Relaxed point defects in BaCdAl4O8 (P-31m)

Each is one defect in a periodic cell, named by the atoms that it adds and removes. Nearby atoms may have rearranged, and its site needn't be the most stable one. Unless it was free, the lattice is the bulk crystal's, which may come from another functional.

Cd in place of one O atom (Al32Ba8Cd9O63, charge -3, atomic moments summing to 0.5 μB), loosely relaxed in r2SCAN:
112
Lattice="-5.2252 -9.0504 0 -10.4505 0 0 0 0 -14.7909" pbc="T T T"
Ba -10.368 0 -14.775
Al -12.932 -7.502 -13.224
Al -10.343 -5.883 -13.187
Al -5.114 -3.166 -13.186
Al -7.708 -1.548 -13.224
Al -7.88 -7.532 -13.093
Al -5.181 -6.089 -13.124
Al -10.408 -2.961 -13.125
Al -2.655 -1.514 -13.093
O -11.218 -7.305 -12.89
O -5.995 -1.747 -12.885
O -6.203 -7.42 -12.664
O -13.905 -6.033 -12.749
O -8.682 -3.016 -12.748
O -0.978 -1.628 -12.665
O -8.61 -9.048 -12.575
O -8.694 -6.042 -12.619
O -5.945 -4.594 -12.608
O -11.171 -4.455 -12.609
O -3.465 -3.006 -12.619
Cd -13.371 -9.045 -11.333
Cd -5.448 -9.045 -11.087
Cd -13.052 -4.598 -11.122
Cd -7.822 -4.455 -11.123
Cd -5.456 -0.004 -11.118
O -9.529 -7.455 -9.62
O -12.17 -6.086 -9.555
O -6.965 -6.079 -9.617
O -9.711 -4.569 -9.618
O -4.486 -4.484 -9.619
O -6.947 -2.968 -9.555
O -1.74 -2.975 -9.617
O -4.306 -1.6 -9.623
O -1.925 -0.004 -9.62
O -4.388 -7.34 -9.312
O -9.613 -1.715 -9.324
Al -7.854 -7.523 -9.143
Al -10.471 -6.074 -9.121
Al -5.247 -2.98 -9.121
Al -2.632 -1.532 -9.143
Al -13.127 -7.483 -8.971
Al -5.303 -5.93 -9.035
Al -10.528 -3.124 -9.038
Al -7.905 -1.573 -8.971
O -7.181 -0.004 -8.738
Ba -10.321 -9.049 -7.357
O -7.796 -7.563 -7.382
O -10.413 -6.124 -7.364
Ba -7.908 -4.545 -7.372
Ba -2.682 -4.509 -7.372
O -5.189 -2.925 -7.365
O -2.577 -1.489 -7.382
Ba -10.427 -0.006 -7.408
O -5.39 -5.808 -7.289
O -10.617 -3.236 -7.291
O -13.196 -7.152 -7.225
O -7.988 -1.901 -7.226
Al -13.108 -7.488 -5.55
Al -7.821 -7.54 -5.64
Al -10.478 -6.075 -5.627
Al -5.261 -5.975 -5.568
Al -10.486 -3.076 -5.569
Al -5.253 -2.977 -5.628
Al -7.885 -1.564 -5.551
Al -2.598 -1.512 -5.641
O -8.614 0 -5.169
O -11.4 -7.474 -5.096
O -6.156 -7.421 -5.109
O -8.782 -6.158 -5.133
O -11.238 -4.591 -5.07
O -6.012 -4.459 -5.068
O -3.558 -2.895 -5.133
O -11.383 -1.63 -5.11
O -6.177 -1.577 -5.101
O -3.334 -0.001 -5.118
O -3.617 -6.118 -4.97
O -8.843 -2.934 -4.969
Cd -7.84 -4.559 -3.715
Cd -2.613 -4.492 -3.715
Cd -5.193 -0.001 -3.72
Cd -0.023 0 -3.732
O -14.732 -7.482 -2.353
O -12.086 -6.116 -2.377
O -4.445 -4.587 -2.367
O -9.671 -4.464 -2.368
O -6.859 -2.934 -2.377
O -9.508 -1.569 -2.355
O -7.059 -0.001 -2.374
O -9.512 -7.42 -2.333
O -6.899 -6.155 -2.309
O -1.674 -2.895 -2.308
O -4.287 -1.632 -2.335
O -1.853 0 -2.285
Al -13.03 -7.527 -1.91
Al -10.41 -5.979 -1.866
Al -5.184 -3.072 -1.866
Al -7.806 -1.525 -1.91
Al -7.842 -7.548 -1.787
Al -5.202 -6.08 -1.829
Al -10.427 -2.97 -1.829
Al -2.617 -1.502 -1.787
O -13.015 -7.442 -0.191
O -7.796 -1.608 -0.191
O -7.927 -7.548 -0.056
O -5.234 -6.133 -0.093
O -10.333 -5.806 -0.146
Ba -12.984 -4.527 -0.072
Ba -7.758 -4.523 -0.07
O -5.107 -3.244 -0.145
O -10.459 -2.917 -0.093
O -2.704 -1.501 -0.056
Ba -5.232 0.001 -0.027

Cd in place of one Al atom (Al31Ba8Cd9O64, charge -1), loosely relaxed in r2SCAN:
112
Lattice="-5.2252 -9.0504 0 -10.4505 0 0 0 0 -14.7909" pbc="T T T"
Ba -5.23 -8.946 -14.756
Ba -7.745 -4.573 -14.763
Ba -2.699 -4.579 -14.76
Al -7.896 -7.633 -13.056
Al -12.954 -7.548 -13.057
Al -10.411 -6.042 -13.06
Al -10.449 -3.016 -13.065
Al -5.273 -2.92 -13.057
Al -7.848 -1.469 -13.06
Al -2.64 -1.538 -13.06
Cd -5.224 -6.031 -12.696
O -13.816 -9.001 -12.552
O -11.252 -7.52 -12.603
O -8.724 -6.158 -12.553
O -3.583 -2.94 -12.55
O -6.148 -1.459 -12.605
O -3.498 -0.07 -12.604
O -6.281 -7.851 -12.492
O -13.57 -6.037 -12.496
O -11.12 -4.536 -12.517
O -6.275 -4.206 -12.495
O -8.797 -2.837 -12.516
O -0.98 -1.675 -12.518
Cd -12.969 -4.467 -11.088
Cd -7.935 -4.474 -11.088
Cd -10.446 -0.11 -11.089
Cd -5.224 0 -11.094
O -4.306 -7.455 -9.65
O -6.914 -6.118 -9.651
O -4.453 -4.529 -9.651
O -12.294 -9.047 -9.63
O -9.523 -7.455 -9.629
O -12.13 -6.119 -9.605
O -9.687 -4.525 -9.606
O -12.137 -2.924 -9.605
O -6.923 -2.922 -9.604
O -9.525 -1.602 -9.607
O -4.305 -1.6 -9.63
O -1.845 -0.011 -9.603
Al -13.068 -7.536 -9.153
Al -7.828 -7.54 -9.152
Al -5.225 -6.034 -9.155
Al -5.227 -3.025 -9.152
Al -10.446 -6.043 -9.123
Al -10.449 -3.017 -9.112
Al -7.832 -1.501 -9.124
Al -2.622 -1.508 -9.123
Ba -5.227 -9.044 -7.392
O -13.072 -7.546 -7.395
O -7.834 -7.529 -7.394
O -10.444 -6.04 -7.374
O -5.226 -6.034 -7.401
Ba -7.83 -4.527 -7.392
Ba -2.616 -4.531 -7.392
O -10.448 -3.016 -7.367
O -5.214 -3.025 -7.394
O -7.837 -1.5 -7.374
O -2.622 -1.512 -7.374
Ba -5.225 0.001 -7.398
Al -13.066 -7.541 -5.642
Al -7.835 -7.538 -5.641
Al -10.449 -6.036 -5.625
Al -5.225 -6.034 -5.648
Al -10.45 -3.016 -5.618
Al -5.223 -3.02 -5.641
Al -7.837 -1.506 -5.625
Al -2.615 -1.509 -5.625
O -6.14 -7.46 -5.163
O -3.532 -6.113 -5.164
O -6.002 -4.528 -5.163
O -13.832 -9.048 -5.145
O -8.607 -9.045 -5.147
O -11.375 -7.457 -5.146
O -8.757 -6.122 -5.145
O -11.219 -4.527 -5.138
O -8.757 -2.927 -5.137
O -3.535 -2.93 -5.143
O -6.142 -1.598 -5.149
O -0.923 -1.595 -5.138
Cd -13.054 -4.521 -3.684
Cd -7.845 -4.52 -3.683
Cd -10.45 -0.01 -3.684
Cd -5.225 0 -3.69
O -14.725 -7.447 -2.34
O -9.534 -7.442 -2.28
O -6.923 -6.151 -2.341
O -12.136 -6.128 -2.268
O -9.687 -4.521 -2.274
O -4.476 -4.506 -2.339
O -12.132 -2.927 -2.273
O -6.912 -2.922 -2.267
O -9.529 -1.605 -2.273
O -4.288 -1.598 -2.282
O -7.075 -0.012 -2.28
O -1.849 -0.002 -2.265
Al -13.058 -7.549 -1.778
Al -7.844 -7.542 -1.779
Al -10.449 -6.021 -1.761
Al -5.225 -6.034 -1.85
Al -5.22 -3.01 -1.779
Al -7.848 -1.515 -1.76
Al -2.601 -1.517 -1.761
Al -10.449 -3.017 -1.749
O -5.228 -6.039 -0.135
O -13.041 -7.572 -0.026
O -7.872 -7.545 -0.026
O -10.449 -6.028 -0.018
O -10.447 -3.018 -0.013
O -5.208 -2.985 -0.027
O -7.845 -1.508 -0.017
O -2.61 -1.517 -0.018
Ba -5.222 0 -0.045

Al in place of one O atom (Al33Ba8Cd8O63, charge +1), loosely relaxed in r2SCAN:
112
Lattice="-5.2252 -9.0504 0 -10.4505 0 0 0 0 -14.7909" pbc="T T T"
Al -7.947 -7.475 -13.185
Al -2.72 -1.563 -13.188
Al -10.499 -6.019 -13.087
Al -5.215 -6.007 -13.106
Al -10.44 -3.034 -13.106
Al -5.268 -3.021 -13.089
Al -13.036 -7.647 -13.042
Al -7.81 -1.395 -13.044
O -6.283 -7.325 -12.778
O -1.053 -1.709 -12.787
O -8.531 -9.045 -12.566
O -8.814 -6.069 -12.599
O -11.238 -4.518 -12.567
O -6.007 -4.521 -12.566
O -3.582 -2.97 -12.602
O -11.341 -7.46 -12.537
O -14.004 -6.231 -12.528
O -8.779 -2.81 -12.526
O -6.115 -1.582 -12.54
Cd -6.105 -9.04 -11.353
Cd -13.045 -4.525 -11.141
Cd -7.819 -4.528 -11.142
Cd -5.139 0 -11.139
Al -9.065 -0.005 -10.696
O -7.313 -0.006 -9.823
O -6.859 -6.182 -9.654
O -4.382 -4.585 -9.655
O -9.61 -4.477 -9.655
O -12.084 -2.882 -9.655
O -14.563 -7.481 -9.604
O -9.561 -7.434 -9.614
O -12.073 -6.052 -9.613
O -6.849 -3.009 -9.614
O -9.34 -1.58 -9.61
O -4.336 -1.631 -9.617
O -2.043 -0.007 -9.482
Al -5.161 -6.092 -9.173
Al -10.386 -2.969 -9.172
Al -7.88 -7.496 -9.073
Al -10.392 -5.96 -9.124
Al -5.168 -3.103 -9.126
Al -2.655 -1.567 -9.075
Al -12.907 -7.456 -9.037
Al -7.686 -1.606 -9.039
O -5.143 -6.138 -7.419
O -10.371 -5.958 -7.375
Ba -7.781 -4.552 -7.358
Ba -13.006 -4.506 -7.357
O -5.146 -3.107 -7.377
O -10.365 -2.926 -7.42
Ba -0.021 -0.009 -7.376
O -12.855 -7.589 -7.344
O -7.843 -7.475 -7.332
O -2.622 -1.59 -7.333
O -7.638 -1.479 -7.346
Ba -5.099 -0.007 -7.305
Al -5.172 -6.067 -5.66
Al -10.399 -2.994 -5.661
Al -12.985 -7.552 -5.598
Al -7.804 -7.531 -5.581
Al -10.397 -6.003 -5.618
Al -5.173 -3.058 -5.62
Al -7.761 -1.51 -5.6
Al -2.579 -1.532 -5.582
O -13.932 -6.135 -5.172
O -5.958 -4.569 -5.171
O -11.184 -4.492 -5.171
O -8.709 -2.926 -5.169
O -11.326 -1.585 -5.15
O -6.1 -7.476 -5.149
O -11.301 -7.43 -5.113
O -8.717 -6.108 -5.104
O -3.494 -2.954 -5.103
O -6.076 -1.63 -5.117
O -8.549 -0.006 -5.141
O -3.34 -0.006 -5.134
Cd -13.045 -4.539 -3.699
Cd -7.82 -4.512 -3.699
Cd -10.422 -0.001 -3.703
Cd -5.237 0 -3.699
O -12.323 -9.046 -2.265
O -7.093 -9.045 -2.315
O -9.567 -7.441 -2.335
O -4.327 -7.45 -2.275
O -12.18 -6.126 -2.267
O -6.923 -6.121 -2.287
O -9.704 -4.539 -2.312
O -4.48 -4.502 -2.312
O -6.955 -2.915 -2.269
O -1.699 -2.92 -2.288
O -9.553 -1.592 -2.274
O -4.342 -1.602 -2.339
Al -7.88 -7.534 -1.852
Al -2.655 -1.506 -1.854
Al -13.097 -7.545 -1.762
Al -10.479 -6.034 -1.798
Al -5.232 -6.011 -1.805
Al -10.458 -3.03 -1.806
Al -5.254 -3.007 -1.8
Al -7.872 -1.496 -1.763
Ba -10.487 -9.044 -0.088
O -7.973 -7.544 -0.115
O -5.173 -5.953 -0.061
O -10.398 -3.093 -0.062
O -2.754 -1.498 -0.118
Ba -5.299 -9.04 -0.044
O -13.108 -7.568 -0.006
O -10.523 -6.057 -0.045
Ba -7.845 -4.494 -0.044
Ba -2.625 -4.545 -0.05
O -5.298 -2.982 -0.047
O -7.888 -1.476 -0.007

Al in place of one O atom (Al33Ba8Cd8O63, charge +3), loosely relaxed in r2SCAN:
112
Lattice="-5.2252 -9.0504 0 -10.4505 0 0 0 0 -14.7909" pbc="T T T"
O -10.486 -6.068 -14.764
O -7.789 -1.507 -14.767
O -2.636 -1.438 -14.769
Ba -10.448 -9.037 -14.747
Ba -12.936 -4.448 -14.701
Ba -7.959 -4.433 -14.699
O -10.46 -3.008 -14.719
Ba -10.453 -0.13 -14.707
Al -5.223 -6.019 -13.066
Al -5.213 -3.04 -13.05
Al -13.098 -7.521 -13.043
Al -7.809 -7.498 -13.047
Al -10.459 -6.052 -12.999
Al -7.808 -1.49 -13.001
Al -2.635 -1.471 -13.004
Al -10.453 -3.004 -12.942
O -8.613 -8.992 -12.562
O -11.404 -7.47 -12.555
O -6.108 -7.454 -12.572
O -3.538 -6.07 -12.57
O -6.024 -4.535 -12.574
O -6.106 -1.599 -12.562
O -13.834 -9.042 -12.544
O -8.76 -6.103 -12.546
O -11.21 -4.53 -12.503
O -8.752 -2.899 -12.504
O -3.529 -2.916 -12.55
O -0.942 -1.582 -12.506
Cd -10.449 -9.042 -11.057
Cd -5.222 -9.04 -11.073
Cd -7.836 -4.522 -11.074
Cd -2.615 -4.516 -11.073
O -14.734 -7.459 -9.672
O -6.931 -6.131 -9.672
O -4.46 -4.503 -9.677
O -12.276 -9.016 -9.554
O -9.506 -7.486 -9.551
O -12.139 -6.108 -9.577
O -9.682 -4.539 -9.625
O -6.928 -2.933 -9.582
O -1.703 -2.917 -9.628
O -9.516 -1.59 -9.627
O -4.342 -1.595 -9.56
O -1.832 -0.004 -9.579
Al -5.224 -6.031 -9.274
Al -10.451 -3.016 -9.179
Al -13.074 -7.515 -9.076
Al -7.807 -7.541 -9.074
Al -10.44 -6.054 -9.117
Al -5.24 -3.037 -9.082
Al -7.825 -1.489 -9.121
Al -2.637 -1.503 -9.121
O -5.214 -6.027 -7.522
Ba -13.013 -4.474 -7.45
O -10.413 -6.074 -7.356
Ba -7.904 -4.504 -7.445
O -10.45 -3.017 -7.419
O -7.827 -1.46 -7.36
O -2.666 -1.517 -7.361
Ba -10.436 -0.068 -7.444
Ba -5.229 -0.001 -7.37
O -7.68 -7.488 -7.292
O -13.174 -7.439 -7.293
O -5.256 -3.16 -7.3
Al -5.229 -6.032 -5.874
Al -10.453 -3.017 -5.679
Al -10.459 -6.045 -5.613
Al -5.193 -3.051 -5.551
Al -7.825 -1.508 -5.615
Al -2.622 -1.493 -5.618
Al -13.113 -7.552 -5.545
Al -7.821 -7.492 -5.545
O -11.22 -4.518 -5.16
O -8.77 -2.928 -5.16
O -11.371 -1.604 -5.161
O -8.563 -9.018 -5.082
O -11.422 -7.427 -5.077
O -8.771 -6.086 -5.07
O -3.501 -2.936 -5.077
O -6.147 -1.649 -5.082
O -8.635 -0.025 -5.073
O -6.131 -7.228 -4.872
O -3.74 -6.222 -4.876
O -5.811 -4.646 -4.886
Cd -10.451 -9.043 -3.665
Cd -12.887 -4.416 -3.664
Cd -8.011 -4.417 -3.667
Cd -10.458 -0.204 -3.671
Al -5.222 -6.031 -3.504
O -4.379 -7.233 -2.293
O -12.139 -6.086 -2.254
O -6.696 -6.147 -2.3
O -4.596 -4.685 -2.3
O -6.939 -2.929 -2.258
O -1.822 -0.002 -2.26
O -12.345 -8.997 -2.243
O -9.464 -7.421 -2.24
O -9.703 -4.516 -2.184
O -1.683 -2.895 -2.188
O -4.316 -1.651 -2.249
O -9.516 -1.605 -2.187
Al -13.102 -7.478 -1.765
Al -7.768 -7.521 -1.768
Al -5.25 -3.068 -1.774
Al -10.449 -6.05 -1.722
Al -10.453 -3.005 -1.682
Al -7.815 -1.485 -1.725
Al -2.638 -1.481 -1.727
Al -5.224 -6.019 -1.08
O -13.229 -7.475 -0.023
O -7.693 -7.402 -0.027
O -5.188 -3.182 -0.031

Al in place of one O atom (Al33Ba8Cd8O63, charge +5), loosely relaxed in r2SCAN:
112
Lattice="-5.2252 -9.0504 0 -10.4505 0 0 0 0 -14.7909" pbc="T T T"
Ba -10.41 -8.953 -14.784
O -10.428 -2.955 -14.763
Ba -10.415 -0.191 -14.756
Ba -12.822 -4.33 -14.718
Ba -8.014 -4.337 -14.727
Al -13.293 -7.312 -13.062
Al -5.216 -3.136 -13.125
Al -2.633 -1.389 -13.055
Al -7.502 -7.293 -12.99
Al -10.425 -6.045 -13.047
Al -10.41 -2.941 -12.977
Al -7.76 -1.39 -13.048
O -13.847 -8.934 -12.69
O -8.424 -8.796 -12.743
O -11.539 -7.384 -12.733
O -8.7 -6.051 -12.656
O -3.544 -2.861 -12.679
O -6.019 -1.586 -12.737
O -11.097 -4.492 -12.531
O -8.731 -2.767 -12.523
O -0.953 -1.564 -12.533
O -3.522 -5.864 -12.362
O -6.135 -4.444 -12.449
O -5.973 -7.211 -12.148
Al -5.149 -5.696 -11.759
Cd -12.827 -4.467 -11.066
Cd -8.009 -4.466 -11.064
Cd -10.472 -0.068 -11.051
Cd -5.25 -0.025 -11.091
O -4.77 -4.767 -10.064
O -4.359 -1.758 -9.695
O -9.577 -7.57 -9.574
O -14.786 -7.527 -9.641
O -12.18 -6.151 -9.567
O -7.03 -6.189 -9.595
O -9.755 -4.595 -9.621
O -7.001 -2.984 -9.632
O -1.736 -2.978 -9.591
O -9.559 -1.643 -9.632
O -1.902 -0.075 -9.593
O -7.092 -0.015 -9.618
Al -5.307 -3.175 -9.231
Al -13.105 -7.571 -9.073
Al -7.883 -7.63 -9.052
Al -5.346 -6.191 -9.143
Al -10.482 -6.123 -9.1
Al -10.48 -3.062 -9.143
Al -2.699 -1.568 -9.123
Al -7.861 -1.534 -9.141
O -5.125 -6.019 -7.477
Ba -7.953 -4.554 -7.42
Ba -12.996 -4.55 -7.391
O -5.229 -3.281 -7.438
O -10.477 -3.053 -7.394
O -7.841 -1.519 -7.384
O -2.74 -1.539 -7.37
Ba -10.47 -0.164 -7.417
Ba -5.284 -0.085 -7.373
O -7.682 -7.552 -7.276
O -13.153 -7.519 -7.293
O -10.419 -6.14 -7.347
Al -5.235 -6.113 -5.838
Al -10.471 -3.059 -5.65
Al -5.193 -3.126 -5.662
Al -10.463 -6.106 -5.6
Al -7.829 -1.565 -5.637
Al -2.655 -1.534 -5.626
Al -13.11 -7.612 -5.538
Al -7.847 -7.544 -5.524
O -11.235 -4.573 -5.163
O -8.782 -2.97 -5.161
O -6.132 -1.718 -5.156
O -0.951 -1.641 -5.16
O -3.521 -2.991 -5.123
O -8.616 -0.088 -5.065
O -11.418 -7.49 -5.043
O -8.785 -6.134 -5.049
O -3.365 -0.02 -5.042
O -6.158 -7.284 -4.866
O -3.734 -6.284 -4.874
O -5.807 -4.687 -4.92
Cd -12.879 -4.407 -3.669
Cd -7.985 -4.429 -3.684
Cd -10.462 -0.195 -3.702
Cd -5.233 -0.045 -3.671
Al -5.194 -6.01 -3.487
O -4.438 -4.735 -2.374
O -4.501 -7.27 -2.325
O -6.651 -5.948 -2.336
O -6.891 -2.889 -2.262
O -7.011 -8.985 -2.206
O -12.125 -6.068 -2.214
O -9.708 -4.491 -2.226
O -1.664 -2.825 -2.226
O -9.469 -1.576 -2.215
O -12.382 -8.854 -2.097
O -9.294 -7.374 -2.068
O -4.352 -1.7 -2.14
Al -7.561 -7.382 -1.758
Al -13.243 -7.344 -1.784
Al -10.412 -6.035 -1.752
Al -5.223 -3.208 -1.834
Al -7.77 -1.434 -1.76
Al -2.636 -1.425 -1.765
Al -10.43 -2.968 -1.746
Al -5.188 -5.974 -0.937
O -13.939 -6.895 -0.078
O -5.219 -3.972 -0.122
O -6.808 -6.972 -0.045
O -10.453 -6.06 -0.007
O -7.705 -1.466 -0.014
O -2.661 -1.377 -0.022

Al in place of one O atom (Al33Ba8Cd8O63, charge -1), loosely relaxed in r2SCAN:
112
Lattice="-5.2252 -9.0504 0 -10.4505 0 0 0 0 -14.7909" pbc="T T T"
O -12.978 -7.509 -14.782
O -7.762 -1.535 -14.775
Ba -5.21 0.001 -14.785
Ba -10.312 0 -14.663
Al -7.809 -7.522 -13.118
Al -10.329 -5.967 -13.099
Al -5.138 -6.002 -13.103
Al -10.363 -3.054 -13.107
Al -5.098 -3.09 -13.101
Al -2.584 -1.53 -13.121
Al -12.925 -7.366 -13.003
Al -7.693 -1.691 -12.995
O -6.151 -7.35 -12.674
O -3.413 -5.846 -12.736
O -8.639 -3.206 -12.738
O -11.375 -1.703 -12.685
O -11.172 -7.402 -12.621
O -8.675 -6.109 -12.57
O -11.159 -4.526 -12.566
O -5.934 -4.527 -12.564
O -3.445 -2.946 -12.571
O -5.939 -1.652 -12.625
O -3.276 -0.002 -12.569
Al -8.507 -0.002 -11.474
Cd -5.155 -0.002 -11.199
Cd -13.041 -4.507 -11.109
Cd -7.817 -4.544 -11.11
Cd -0.402 -0.006 -11.089
O -12.625 -9.046 -9.82
O -9.62 -7.491 -9.61
O -12.189 -6.101 -9.588
O -6.999 -6.098 -9.591
O -9.732 -4.565 -9.603
O -4.507 -4.484 -9.605
O -1.774 -2.951 -9.59
O -6.965 -2.947 -9.587
O -4.396 -1.559 -9.61
O -2.025 -0.001 -9.599
O -4.378 -7.342 -9.354
O -9.608 -1.704 -9.337
Al -13.145 -7.481 -9.08
Al -7.926 -7.519 -9.109
Al -10.504 -6.055 -9.104
Al -5.318 -5.947 -9.055
Al -10.544 -3.103 -9.051
Al -5.279 -2.995 -9.104
Al -7.921 -1.564 -9.084
Al -2.703 -1.531 -9.108
Ba -5.27 -9.047 -7.413
O -7.87 -7.533 -7.364
O -10.462 -6.082 -7.351
Ba -7.903 -4.518 -7.351
Ba -2.678 -4.53 -7.351
O -5.233 -2.973 -7.351
O -7.749 -1.46 -7.352
O -2.648 -1.518 -7.363
Ba -5.244 0 -7.35
O -12.98 -7.584 -7.35
O -5.363 -5.891 -7.307
O -10.59 -3.168 -7.304
Al -13.069 -7.549 -5.606
Al -7.852 -7.537 -5.615
Al -10.467 -6.05 -5.601
Al -5.267 -6.008 -5.577
Al -10.492 -3.043 -5.575
Al -5.241 -3.001 -5.601
Al -7.843 -1.499 -5.608
Al -2.627 -1.513 -5.614
O -8.785 -2.915 -5.151
O -11.387 -7.462 -5.09
O -6.166 -7.45 -5.117
O -8.771 -6.119 -5.124
O -3.561 -6.133 -5.149
O -11.229 -4.559 -5.064
O -6.006 -4.492 -5.067
O -3.546 -2.931 -5.122
O -6.161 -1.588 -5.091
O -0.941 -1.599 -5.119
O -8.626 0 -5.126
O -3.396 0.001 -5.138
Cd -13.05 -4.537 -3.688
Cd -7.824 -4.514 -3.688
Cd -10.425 -0.001 -3.677
Cd -5.216 -0.001 -3.673
O -14.682 -7.468 -2.269
O -9.484 -7.438 -2.312
O -6.859 -6.152 -2.315
O -12.089 -6.127 -2.271
O -9.646 -4.508 -2.32
O -4.422 -4.547 -2.319
O -12.084 -2.901 -2.316
O -6.866 -2.927 -2.265
O -9.457 -1.586 -2.268
O -4.261 -1.617 -2.315
O -1.8 -0.002 -2.291
O -7.021 -0.002 -2.226
Al -7.798 -7.552 -1.803
Al -5.173 -6.057 -1.801
Al -10.394 -6.018 -1.801
Al -10.398 -2.998 -1.803
Al -5.169 -3.036 -1.801
Al -2.575 -1.501 -1.806
Al -13.004 -7.536 -1.739
Al -7.781 -1.517 -1.734
O -7.864 -7.549 -0.067
O -10.358 -5.966 -0.059
O -5.19 -6.045 -0.068
Ba -7.734 -4.578 -0.052
Ba -12.96 -4.477 -0.056
O -5.131 -3.094 -0.06
O -10.415 -3.015 -0.071
O -2.647 -1.503 -0.07

Al in place of one O atom (Al33Ba8Cd8O63, charge -3), loosely relaxed in r2SCAN:
112
Lattice="-5.2252 -9.0504 0 -10.4505 0 0 0 0 -14.7909" pbc="T T T"
Ba -5.238 -0.001 -14.775
Ba -15.505 -9.048 -14.698
Al -10.317 -5.89 -13.17
Al -5.094 -3.158 -13.166
Al -7.862 -7.538 -13.091
Al -12.935 -7.379 -13.135
Al -5.157 -6.065 -13.116
Al -10.385 -2.985 -13.119
Al -7.714 -1.661 -13.127
Al -2.64 -1.508 -13.092
O -11.183 -7.316 -12.851
O -3.429 -5.859 -12.787
O -8.658 -3.179 -12.782
O -5.964 -1.735 -12.835
O -8.587 -9.048 -12.577
O -6.194 -7.386 -12.645
O -8.676 -6.06 -12.604
O -5.941 -4.579 -12.598
O -11.165 -4.472 -12.599
O -3.453 -2.985 -12.603
O -0.971 -1.664 -12.649
Al -13.62 -9.035 -11.612
Cd -10.915 -9.047 -11.146
Cd -13.043 -4.548 -11.122
Cd -7.816 -4.504 -11.123
Cd -0.302 -0.008 -11.068
O -9.585 -7.465 -9.623
O -12.193 -6.076 -9.555
O -6.989 -6.096 -9.604
O -9.73 -4.56 -9.605
O -4.506 -4.497 -9.607
O -6.97 -2.982 -9.555
O -1.763 -2.961 -9.603
O -4.361 -1.592 -9.625
O -1.956 -0.006 -9.606
O -4.396 -7.361 -9.318
O -9.618 -1.698 -9.33
Al -13.126 -7.519 -9.066
Al -7.908 -7.531 -9.14
Al -10.493 -6.065 -9.115
Al -5.269 -2.991 -9.116
Al -2.685 -1.529 -9.138
O -7.061 -0.014 -9.054
Al -5.319 -5.954 -9.043
Al -10.543 -3.102 -9.044
Al -7.904 -1.55 -9.048
O -7.845 -7.559 -7.381
O -10.449 -6.096 -7.356
Ba -2.685 -4.559 -7.381
Ba -7.912 -4.505 -7.377
O -5.226 -2.956 -7.357
O -2.626 -1.499 -7.38
Ba -0.003 -0.005 -7.405
O -13.137 -7.357 -7.278
O -5.386 -5.847 -7.296
O -10.609 -3.201 -7.297
O -7.929 -1.711 -7.269
Ba -5.201 0 -7.345
Al -13.102 -7.519 -5.568
Al -7.841 -7.542 -5.639
Al -10.477 -6.066 -5.616
Al -5.271 -5.99 -5.574
Al -10.498 -3.064 -5.574
Al -5.252 -2.988 -5.617
Al -7.88 -1.538 -5.561
Al -2.618 -1.513 -5.639
O -11.402 -7.467 -5.088
O -6.167 -7.434 -5.117
O -8.781 -6.143 -5.134
O -3.595 -6.114 -5.058
O -11.242 -4.58 -5.072
O -6.014 -4.474 -5.068
O -3.557 -2.912 -5.133
O -6.178 -1.587 -5.089
O -0.943 -1.619 -5.117
O -8.625 -0.002 -5.119
O -3.356 -0.002 -5.116
O -8.825 -2.942 -5.048
Cd -7.832 -4.545 -3.705
Cd -2.608 -4.506 -3.707
Cd -5.193 0 -3.697
Cd -0.016 0 -3.697
O -12.073 -6.113 -2.358
O -4.432 -4.585 -2.361
O -9.658 -4.462 -2.366
O -6.849 -2.934 -2.353
O -7.07 -9.049 -2.294
O -14.692 -7.472 -2.341
O -9.496 -7.413 -2.328
O -6.875 -6.163 -2.32
O -12.1 -2.884 -2.32
O -9.466 -1.574 -2.34
O -4.27 -1.636 -2.331
O -7.029 0.001 -2.321
Al -13.001 -7.523 -1.852
Al -7.824 -7.549 -1.782
Al -5.182 -6.085 -1.819
Al -10.395 -5.976 -1.85
Al -5.17 -3.07 -1.848
Al -10.407 -2.963 -1.821
Al -7.778 -1.523 -1.846
Al -2.598 -1.498 -1.784
O -7.914 -7.537 -0.054
O -12.971 -7.434 -0.13
O -5.226 -6.131 -0.087
O -10.32 -5.807 -0.129
Ba -7.725 -4.561 -0.07
Ba -12.952 -4.481 -0.075
O -5.099 -3.231 -0.126
O -10.448 -2.916 -0.089
O -7.751 -1.604 -0.124
O -2.694 -1.51 -0.055
